Relaxed structures from a DFT study of these cases:
- tricarbonyl(trimethylenemethane)ruthenium adsorbed on a full inhibitor layer of aniline (bound by aniline + OH* → C6H6N* + H2O; 3.8 per nm²) on a disordered RuO2 layer on Ru(0001), with 3.8 OH per nm² (a model of ruthenium's native oxide)
- the reaction [C6H6N]* + Ru(tmm)(CO)3 → [C6H6N]Ru(tmm)(CO)2* + CO (Ru(tmm)(CO)3 = tricarbonyl(trimethylenemethane)ruthenium) at a full inhibitor layer of aniline (bound by aniline + OH* → C6H6N* + H2O; 3.8 per nm²) on a disordered RuO2 layer on Ru(0001), with 3.8 OH per nm² (a model of ruthenium's native oxide)
- the reaction Ru(tmm)(CO)3 → Ru(tmm)(CO)2* + CO (Ru(tmm)(CO)3 = tricarbonyl(trimethylenemethane)ruthenium) at a full inhibitor layer of aniline (bound by aniline + OH* → C6H6N* + H2O; 3.8 per nm²) on a disordered RuO2 layer on Ru(0001), with 3.8 OH per nm² (a model of ruthenium's native oxide)
- tricarbonyl(trimethylenemethane)ruthenium adsorbed on a full inhibitor layer of aniline (bound by aniline + OH* → C6H6N* + H2O; 3.8 per nm²), less one molecule per cell, on a disordered RuO2 layer on Ru(0001), with 3.8 OH per nm² (a model of ruthenium's native oxide)
- the reaction O-H* + Ru(tmm)(CO)3 → O-Ru(CO)3(tmm·H)* (Ru(tmm)(CO)3 = tricarbonyl(trimethylenemethane)ruthenium) at a full inhibitor layer of aniline (bound by aniline + OH* → C6H6N* + H2O; 3.8 per nm²), less one molecule per cell, on a disordered RuO2 layer on Ru(0001), with 3.8 OH per nm² (a model of ruthenium's native oxide)
- the reaction Ru(tmm)(CO)3 → Ru(tmm)(CO)2* + CO (Ru(tmm)(CO)3 = tricarbonyl(trimethylenemethane)ruthenium) at a full inhibitor layer of aniline (bound by aniline + OH* → C6H6N* + H2O; 3.8 per nm²), less one molecule per cell, on a disordered RuO2 layer on Ru(0001), with 3.8 OH per nm² (a model of ruthenium's native oxide)
- the reaction [C6H6N]* + Ru(tmm)(CO)3 → [C6H6N]Ru(tmm)(CO)2* + CO (Ru(tmm)(CO)3 = tricarbonyl(trimethylenemethane)ruthenium) at a full inhibitor layer of aniline (bound by aniline + OH* → C6H6N* + H2O; 3.8 per nm²), less one molecule per cell, on a disordered RuO2 layer on Ru(0001), with 3.8 OH per nm² (a model of ruthenium's native oxide)

They can include metastable forms and reference structures, such as a clean host or a free molecule. Learned potentials proposed many of the starting structures, and made any amorphous part.

A slab (C36H37N5O32Ru92, net moment 0.2 μB), relaxed in r2SCAN+rVV10 with the first 25 atoms held:
202
Lattice="13.485 0 0 -6.7425 11.6784 0 0 0 27.5" pbc="T T F"
Ru 1.348 0.779 6
Ru 4.045 0.779 6
Ru 6.742 0.779 6
Ru 9.439 0.779 6
Ru 12.136 0.779 6
Ru 0 3.114 6
Ru 2.697 3.114 6
Ru 5.394 3.114 6
Ru 8.091 3.114 6
Ru 10.788 3.114 6
Ru -1.349 5.45 6
Ru 1.348 5.45 6
Ru 4.045 5.45 6
Ru 6.742 5.45 6
Ru 9.439 5.45 6
Ru -2.697 7.786 6
Ru 0 7.786 6
Ru 2.697 7.786 6
Ru 5.394 7.786 6
Ru 8.091 7.786 6
Ru -4.046 10.121 6
Ru -1.349 10.121 6
Ru 1.348 10.121 6
Ru 4.045 10.121 6
Ru 6.742 10.121 6
Ru -1.349 3.908 8.032
Ru 1.337 3.891 8.023
Ru 4.018 3.893 8.044
Ru 6.747 3.88 8.008
Ru 9.431 3.886 8.022
Ru -2.669 6.224 8.045
Ru 2.71 6.242 8.039
Ru 5.389 6.237 8.04
Ru 8.097 6.252 8.037
Ru -1.352 8.563 8.024
Ru 1.347 8.572 8.03
Ru 6.744 8.551 8.033
Ru -5.372 10.912 8.044
Ru -2.716 10.922 8.031
Ru -0.005 10.918 8.038
Ru 2.719 10.883 8.037
Ru 0.01 1.54 8.088
Ru 5.386 1.548 8.066
Ru 8.095 1.535 8.086
Ru 10.8 1.53 8.074
Ru 2.688 1.561 8.09
Ru -0.038 6.244 8.052
Ru -4.041 8.555 8.055
Ru 4.075 8.591 8.089
Ru 5.393 10.915 8.07
Ru 6.756 5.409 10.024
Ru 9.432 5.434 10.049
Ru 1.318 5.505 10.024
Ru 10.694 3.045 10.088
Ru 5.463 3.089 10.081
Ru -0.065 3.194 10.072
Ru 4.06 5.465 10.111
Ru -2.703 7.726 10.092
Ru -0.029 7.837 10.097
Ru 2.764 7.792 10.117
Ru -3.949 10.061 10.135
Ru -1.307 10.141 10.068
Ru 1.286 10.084 10.077
Ru 6.809 10.195 10.053
Ru 1.357 0.787 10.209
Ru 6.693 0.78 10.192
Ru 9.462 0.848 10.204
Ru 12.19 0.843 10.234
Ru 4.05 0.856 10.194
Ru 8.128 3.031 10.172
Ru 2.541 3.148 10.17
Ru 5.405 7.71 10.173
Ru 8.151 7.779 10.159
Ru -1.32 5.5 10.338
Ru 4.226 10.086 10.289
O 2.584 10.755 11.396
O 9.427 2.336 11.575
O -0.803 4.107 11.788
O 6.725 5.039 11.987
O 9.391 5.022 11.956
O 1.061 5.907 11.99
O -3.105 9.594 11.955
O 6.724 1.138 12.124
O 4.061 1.329 12.121
O 2.19 3.374 12.144
O 2.909 7.9 12.108
O 12.037 1.191 12.184
O 3.987 5.331 12.204
O 5.545 7.5 12.165
O 5.08 10.02 12.229
O 1.397 0.944 12.252
Ru 4.131 3.31 12.252
O 8.324 7.559 12.253
Ru 6.804 8.956 12.257
Ru 6.642 2.991 12.373
Ru 6.54 11.415 12.395
Ru 1.51 9.221 12.453
Ru -3.84 11.46 12.485
Ru -0.498 7.195 12.594
Ru -1.045 10.011 12.579
Ru -3.156 7.754 12.71
Ru -2.322 5.175 12.88
O -5.429 10.267 12.979
Ru 0.788 4.376 13.177
Ru 8.072 5.746 13.209
Ru 2.513 6.344 13.248
Ru 5.572 5.946 13.347
O 0.525 10.491 13.44
O -1.563 8.407 13.61
O 5.301 3.874 13.737
O 1.077 7.744 13.682
O 7.938 3.917 13.839
H 4.983 0.335 13.908
O 10.781 3.488 13.863
O -0.65 5.61 13.851
O -3.588 6.264 13.943
H 4.243 7.979 13.875
N -2.296 11.146 13.884
O 0.093 2.902 13.993
H 7.334 0.605 14.057
Ru 12.022 1.895 14.212
Ru 9.053 2.463 14.219
O 10.289 1.091 14.321
N 4.155 7.083 14.362
N 5.98 11.615 14.435
O 6.935 6.542 14.545
H 5.129 11.051 14.458
H 2.876 4.112 14.643
N 2.152 4.83 14.651
O 7.496 1.274 14.751
H -4.207 9.561 14.833
O 3.535 2.122 15.006
C -2.309 10.515 15.138
H 1.285 1.347 15.31
C 4.574 1.858 15.427
H 3.149 9.277 15.422
C -3.343 9.646 15.484
C 6.806 11.281 15.523
H -1.493 4.696 15.586
H -0.259 11.052 15.617
H 0.988 7.038 15.661
C 4.055 7.35 15.743
C 1.079 0.478 15.921
C 1.739 5.05 15.99
H 5.783 9.442 15.972
C -1.205 10.658 16.012
N 12.14 2.086 16.149
H 6.7 4.158 16.086
C 9.054 2.919 16.22
H 9.292 3.985 16.236
C 3.509 8.567 16.164
C 6.537 10.148 16.296
Ru 6.126 1.435 16.37
H 4.909 5.488 16.352
C 1.176 6.263 16.391
H 12.222 1.188 16.616
H 9.892 2.341 16.579
H 2.332 3.089 16.626
C -1.643 4.437 16.623
C 4.494 6.429 16.691
C -3.27 8.916 16.66
C 6.683 3.442 16.903
C 1.942 4.045 16.94
H -4.069 8.222 16.892
C -1.493 3.102 17.037
C 1.719 0.281 17.132
C 7.878 2.669 17.078
H -2.15 6.42 17.181
C -1.164 9.93 17.205
H 2.466 0.99 17.462
C -2.018 5.405 17.535
C 3.428 8.863 17.516
C -2.197 9.069 17.536
C 7.187 9.959 17.508
C 0.898 6.478 17.73
H 6.102 3.746 17.768
H 3.016 9.816 17.831
H -0.296 10.028 17.847
H 8.72 0.884 17.886
C 5.098 1.354 17.885
C 7.868 1.553 17.925
C -5.351 10.879 17.946
C 4.404 6.73 18.041
H 0.487 7.435 18.031
H 6.937 9.091 18.109
C 1.634 4.263 18.275
C 11.863 2.801 18.415
C 3.88 7.949 18.461
H -2.156 8.499 18.457
H 12.013 1.777 18.745
C 1.133 5.492 18.681
H 4.743 6.006 18.774
O 4.485 1.299 18.858
H 7.307 1.548 18.851
C -2.212 5.091 18.877
H -4.853 10.747 18.899
H 1.79 3.467 18.995
C -1.986 3.784 19.313
H 3.815 8.178 19.518
H -2.514 5.856 19.584
H 0.904 5.672 19.724
H 11.38 3.533 20.361

A slab (C36H37N5O32Ru92, net moment 5.3 μB), relaxed in r2SCAN+rVV10 with the first 25 atoms held:
202
Lattice="13.485 0 0 -6.7425 11.6784 0 0 0 27.5" pbc="T T F"
Ru 1.348 0.779 6
Ru 4.045 0.779 6
Ru 6.742 0.779 6
Ru 9.439 0.779 6
Ru 12.136 0.779 6
Ru 0 3.114 6
Ru 2.697 3.114 6
Ru 5.394 3.114 6
Ru 8.091 3.114 6
Ru 10.788 3.114 6
Ru -1.349 5.45 6
Ru 1.348 5.45 6
Ru 4.045 5.45 6
Ru 6.742 5.45 6
Ru 9.439 5.45 6
Ru -2.697 7.786 6
Ru 0 7.786 6
Ru 2.697 7.786 6
Ru 5.394 7.786 6
Ru 8.091 7.786 6
Ru -4.046 10.121 6
Ru -1.349 10.121 6
Ru 1.348 10.121 6
Ru 4.045 10.121 6
Ru 6.742 10.121 6
Ru 5.381 1.555 8.034
Ru 1.337 3.9 8.027
Ru 4.026 3.902 8.042
Ru 6.744 3.878 8.023
Ru 9.432 3.876 8.018
Ru -2.673 6.224 8.03
Ru -0.027 6.243 8.046
Ru 2.721 6.244 8.049
Ru 8.088 6.244 8.044
Ru -4.039 8.555 8.049
Ru -1.35 8.565 8.039
Ru 1.358 8.567 8.04
Ru 6.743 8.557 8.02
Ru -5.375 10.917 8.039
Ru -2.706 10.902 8.029
Ru 0.002 10.89 8.048
Ru 0.005 1.541 8.084
Ru 8.108 1.549 8.076
Ru 10.798 1.532 8.072
Ru 2.673 1.566 8.072
Ru -1.355 3.902 8.05
Ru 5.403 6.23 8.057
Ru 4.077 8.589 8.089
Ru 2.713 10.874 8.071
Ru 5.393 10.917 8.07
Ru 9.451 5.429 10.041
Ru 1.336 5.518 10.033
Ru 6.824 10.208 10.048
Ru 6.682 0.748 10.096
Ru 4.027 0.866 10.126
Ru 10.695 3.048 10.081
Ru 5.447 3.07 10.08
Ru -0.05 3.189 10.083
Ru 2.573 3.169 10.141
Ru 6.783 5.368 10.073
Ru 4.091 5.463 10.129
Ru -2.693 7.733 10.088
Ru -0.025 7.806 10.113
Ru 2.781 7.789 10.128
Ru 8.168 7.789 10.13
Ru 1.256 10.04 10.134
Ru -3.957 10.077 10.117
Ru -1.3 10.146 10.114
Ru 1.335 0.816 10.203
Ru 9.459 0.839 10.2
Ru 12.183 0.846 10.22
Ru 8.113 3.034 10.184
Ru -1.314 5.455 10.236
Ru 5.435 7.709 10.174
Ru 4.242 10.075 10.291
O 2.591 10.753 11.394
O 9.416 2.37 11.627
O -0.725 4.222 11.806
O -2.905 9.824 11.894
O 6.46 0.74 12.007
O 3.995 1.387 12.022
O 9.527 5.096 11.958
O 1.15 6.017 12.005
O 2.236 3.424 12.122
O 6.916 4.849 12.058
O 5.642 7.478 12.133
O 8.45 7.671 12.145
O 2.978 7.935 12.119
O 12.03 1.213 12.181
O 4.068 5.315 12.246
Ru 6.856 8.978 12.246
O 5.103 10.018 12.235
O 1.358 1.012 12.256
Ru 4.178 3.3 12.31
Ru 6.649 2.715 12.36
Ru 6.55 11.437 12.378
Ru -3.858 11.548 12.461
Ru -3 7.967 12.633
Ru 1.624 9.312 12.619
Ru -0.307 7.41 12.654
Ru -0.905 10.468 12.71
Ru -2.183 5.402 12.812
O -5.402 10.303 12.962
Ru 0.855 4.476 13.157
Ru 8.204 5.861 13.188
Ru 5.716 5.922 13.285
Ru 2.623 6.363 13.275
O -1.422 8.694 13.533
O 0.709 10.612 13.637
O 10.89 3.648 13.721
O 5.451 3.688 13.702
H 4.769 0.776 13.824
H 7.576 0.8 13.803
O -0.546 5.788 13.827
O 1.231 7.808 13.819
Ru 9.155 2.775 13.932
O -3.457 6.517 13.856
N -2.304 11.494 13.928
O 7.425 1.749 14.017
O 0.117 2.98 14.005
Ru 12.022 2.033 14.109
H 4.381 7.939 14.075
O 8.226 4.327 14.298
N 12.713 0.081 14.398
O 10.229 1.137 14.363
H 3.046 4.011 14.363
O 7.067 6.81 14.364
N 4.324 6.968 14.395
H 5.108 11.21 14.378
N 2.336 4.725 14.555
H -3.057 9.206 15.231
C -2.312 11.229 15.316
H 6.05 9.301 15.368
H -2.698 4.826 15.51
H 2.026 11.12 15.496
C 6.773 11.326 15.471
H 5.167 1.532 15.728
H 1.01 1.542 15.757
C 4.453 6.947 15.81
C 2.128 4.745 15.946
H 5.428 5.023 15.863
C -2.665 9.994 15.861
C 6.66 10.008 15.921
H 1.112 6.639 15.966
C 0.879 0.535 16.14
N 11.824 2.39 16.124
H 3.477 8.843 16.086
C 4.877 0.578 16.16
H 3.117 2.852 16.211
C 8.111 2.498 16.297
Ru 9.763 1.622 16.367
C 5.081 5.873 16.442
C 1.735 11.565 16.449
C -2.224 4.768 16.475
H 4.336 11.058 16.52
H 0.657 11.657 16.536
H 12.415 1.702 16.588
O 7.1 2.973 16.583
C 1.517 5.833 16.569
C 4.008 8.028 16.57
C 2.642 3.692 16.71
C -1.582 3.593 16.874
H -2.831 6.731 17.002
C 7.289 9.609 17.089
C -2.489 9.777 17.219
C 1.487 0.135 17.322
C -2.313 5.842 17.343
H 7.167 8.589 17.433
C 3.847 11.526 17.375
C 5.022 0.356 17.52
H -2.745 8.811 17.637
C 2.472 11.075 17.619
C 5.299 5.906 17.811
C -5.442 10.526 17.814
H 2.114 0.837 17.858
C 4.234 8.056 17.938
C 1.513 5.9 17.951
C -0.999 3.539 18.145
C 2.604 3.759 18.093
C -2.012 10.783 18.052
H 5.396 1.154 18.152
C 9.657 2.144 18.152
H 4.525 11.63 18.223
H 5.8 5.069 18.284
H 1.088 6.77 18.436
H -0.488 2.633 18.46
H 3.886 8.904 18.511
C -1.787 5.765 18.628
C 4.887 7.001 18.562
H 3.035 2.957 18.683
C 2.065 4.877 18.716
H -4.974 10.23 18.744
C 1.938 10.636 18.771
H 0.869 10.48 18.858
C -1.125 4.607 19.019
H -1.88 10.596 19.112
O 9.604 2.467 19.25
H -1.884 6.597 19.316
H 5.065 7.027 19.631
H 2.551 10.453 19.646
H 2.073 4.953 19.797
H -0.697 4.534 20.011
